Relaxed structures: Fm-3m TaC(100) on I4/mmm SrO2(001)

5 cells of TaC(100) on 4 of SrO2(001), with [031] along [100]; the film is strained by +0.3% and +0.3% in the plane and +0.2% along its normal. The learned potential PET-MAD placed the film on the substrate, for up to three pairs of terminations. DFT then relaxed up to 6 Å on each side of the interface, with the rest of the substrate held and the rest of the film rigid, and the same atoms of each slab alone.

The interface (30 C, 48 O, 24 Sr and 30 Ta atoms), relaxed in r2SCAN+rVV10:
132
Lattice="7.0633 0 0 0 7.0633 0 0 0 46.08" pbc="T T F"
O 3.528 3.525 6.853
O 7.059 3.525 6.853
O 3.528 7.056 6.853
O 7.059 7.056 6.853
Sr 1.762 1.759 7.651
Sr 5.294 1.759 7.651
Sr 1.762 5.291 7.651
Sr 5.294 5.291 7.651
O 3.528 3.525 8.361
O 7.06 3.525 8.361
O 3.528 7.057 8.361
O 7.06 7.057 8.361
O 1.756 1.771 10.205
O 5.288 1.771 10.205
O 1.756 5.303 10.205
O 5.288 5.303 10.205
Sr 3.527 0.001 10.956
Sr 7.059 0.001 10.956
Sr 3.527 3.532 10.956
Sr 7.059 3.532 10.956
O 1.766 1.766 11.696
O 5.298 1.766 11.696
O 1.766 5.298 11.696
O 5.298 5.298 11.696
O 0 0 13.518
O 3.532 0 13.518
O 0 3.532 13.518
O 3.532 3.532 13.518
Sr 1.766 1.766 14.267
Sr 5.298 1.766 14.267
Sr 1.766 5.298 14.267
Sr 5.298 5.298 14.267
O 0 0 15.016
O 3.532 0 15.016
O 0 3.532 15.016
O 3.532 3.532 15.016
O 1.766 1.766 16.838
O 5.298 1.766 16.838
O 1.766 5.298 16.838
O 5.298 5.298 16.838
Sr 0 0 17.587
Sr 3.532 0 17.587
Sr 0 3.532 17.587
Sr 3.532 3.532 17.587
O 1.766 1.766 18.336
O 5.298 1.766 18.336
O 1.766 5.298 18.336
O 5.298 5.298 18.336
O 0 0 20.159
O 3.532 0 20.159
O 0 3.532 20.159
O 3.532 3.532 20.159
Sr 5.297 1.756 20.832
Sr 1.769 5.291 20.876
Sr 5.294 5.307 20.872
Sr 1.771 1.774 21.072
O 3.618 3.558 21.638
O 6.985 3.564 21.633
O 3.57 7.029 21.648
O 7.025 7.027 21.643
O 1.751 1.882 23.467
O 1.812 5.296 23.563
O 5.322 5.386 23.622
O 5.226 1.771 23.674
Sr 7.049 3.511 24.043
Sr 0.074 0.05 24.118
Sr 3.485 3.502 24.089
Sr 3.511 0.015 24.186
O 1.726 4.985 25.04
O 5.273 5.226 25.123
O 5.423 1.728 25.174
O 1.76 0.613 25.766
Ta 1.752 0.657 27.534
C 2.472 2.792 27.733
C 6.694 1.355 27.773
Ta 4.6 2.053 27.849
C 5.297 4.174 27.78
C 1.037 5.575 27.791
C 3.889 6.995 27.755
Ta 0.35 3.479 27.929
Ta 3.161 4.89 27.886
Ta 5.99 6.282 27.879
C 1.759 0.65 29.999
Ta 6.727 1.328 30.027
C 4.588 2.063 29.96
Ta 2.453 2.727 30.026
C 0.345 3.475 29.991
Ta 5.277 4.176 30.031
C 3.171 4.886 29.973
Ta 1.078 5.636 30.035
C 5.994 6.291 29.973
Ta 3.852 7.034 30.02
Ta 4.575 2.053 32.188
C 2.465 2.772 32.247
Ta 0.348 3.463 32.196
C 5.291 4.18 32.248
Ta 3.168 4.893 32.191
Ta 6.002 6.307 32.193
C 3.882 7.004 32.247
Ta 1.762 0.65 32.261
C 6.699 1.356 32.251
C 1.051 5.587 32.252
C 1.758 0.649 34.453
Ta 6.702 1.355 34.453
C 4.583 2.062 34.453
Ta 2.465 2.768 34.453
C 0.346 3.474 34.453
Ta 5.29 4.181 34.453
C 3.171 4.887 34.453
Ta 1.052 5.593 34.453
C 5.996 6.3 34.453
Ta 3.877 7.006 34.453
Ta 1.757 0.648 36.624
Ta 4.583 2.061 36.624
Ta 0.345 3.474 36.624
Ta 3.17 4.886 36.624
Ta 5.995 6.299 36.624
C 6.701 1.355 36.701
C 2.463 2.768 36.701
C 5.289 4.181 36.701
C 1.05 5.593 36.701
C 3.876 7.006 36.701
Ta 6.705 1.359 38.758
Ta 2.467 2.772 38.758
Ta 5.293 4.184 38.758
Ta 1.055 5.597 38.758
Ta 3.88 7.01 38.758
C 1.761 0.65 38.978
C 4.586 2.063 38.978
C 0.348 3.476 38.978
C 3.174 4.888 38.978
C 5.999 6.301 38.978

The strained slab of Fm-3m TaC(100) alone (30 C and 30 Ta atoms), relaxed in r2SCAN+rVV10:
60
Lattice="7.0633 0 0 0 7.0633 0 0 0 25.6" pbc="T T F"
C 6.709 1.367 7.197
C 2.471 2.78 7.197
C 5.296 4.192 7.197
C 1.058 5.605 7.197
C 3.884 7.018 7.197
Ta 1.765 0.66 7.378
Ta 4.59 2.073 7.378
Ta 0.352 3.486 7.378
Ta 3.177 4.899 7.378
Ta 6.003 6.311 7.378
C 1.765 0.66 9.439
C 4.59 2.073 9.439
C 0.352 3.486 9.439
C 3.177 4.899 9.439
C 6.003 6.311 9.439
Ta 6.709 1.367 9.509
Ta 2.471 2.779 9.509
Ta 5.296 4.192 9.509
Ta 1.058 5.605 9.509
Ta 3.884 7.018 9.509
Ta 1.764 0.661 11.661
C 6.709 1.367 11.712
Ta 4.589 2.073 11.66
C 2.471 2.78 11.712
Ta 0.352 3.486 11.66
C 5.296 4.192 11.712
Ta 3.177 4.898 11.66
C 1.058 5.605 11.712
Ta 6.002 6.311 11.66
C 3.883 7.017 11.712
C 1.765 0.66 13.909
Ta 6.709 1.367 13.909
C 4.59 2.073 13.909
Ta 2.471 2.78 13.909
C 0.352 3.486 13.909
Ta 5.296 4.192 13.909
C 3.177 4.899 13.909
Ta 1.058 5.605 13.909
C 6.003 6.311 13.909
Ta 3.884 7.018 13.909
Ta 1.764 0.66 16.08
Ta 4.589 2.073 16.08
Ta 0.351 3.486 16.08
Ta 3.177 4.898 16.08
Ta 6.002 6.311 16.08
C 6.708 1.367 16.157
C 2.47 2.78 16.157
C 5.295 4.192 16.157
C 1.057 5.605 16.157
C 3.882 7.018 16.157
Ta 6.712 1.371 18.214
Ta 2.474 2.783 18.214
Ta 5.299 4.196 18.214
Ta 1.061 5.609 18.214
Ta 3.887 7.021 18.214
C 1.768 0.662 18.433
C 4.593 2.075 18.433
C 0.355 3.487 18.433
C 3.18 4.9 18.433
C 6.006 6.313 18.433
